Relaxed crystal structures

Hg2PbSiP4 (I-4), relaxed in HSE06:
{"group": "I-4", "cell": {"a": 5.808, "c": 11.294}, "sites": [["Hg", "2a", 0, 0, 0], ["Hg", "2c", 0, 0.5, 0.25], ["Pb", "2b", 0, 0, 0.5], ["Si", "2d", 0, 0.5, 0.75], ["P", "8g", 0.231, 0.2772, 0.6365]]}

Hg2SnSiAs4 (I-4), relaxed in HSE06:
{"group": "I-4", "cell": {"a": 6.018, "c": 11.578}, "sites": [["Hg", "2a", 0, 0, 0], ["Hg", "2c", 0, 0.5, 0.25], ["Sn", "2b", 0, 0, 0.5], ["Si", "2d", 0, 0.5, 0.75], ["As", "8g", 0.2285, 0.2693, 0.633]]}

Cd2SnSiAs4 (I-4), relaxed in HSE06:
{"group": "I-4", "cell": {"a": 6.026, "c": 11.508}, "sites": [["Cd", "2a", 0, 0, 0], ["Cd", "2c", 0, 0.5, 0.25], ["Sn", "2b", 0, 0, 0.5], ["Si", "2d", 0, 0.5, 0.75], ["As", "8g", 0.2266, 0.2694, 0.6331]]}
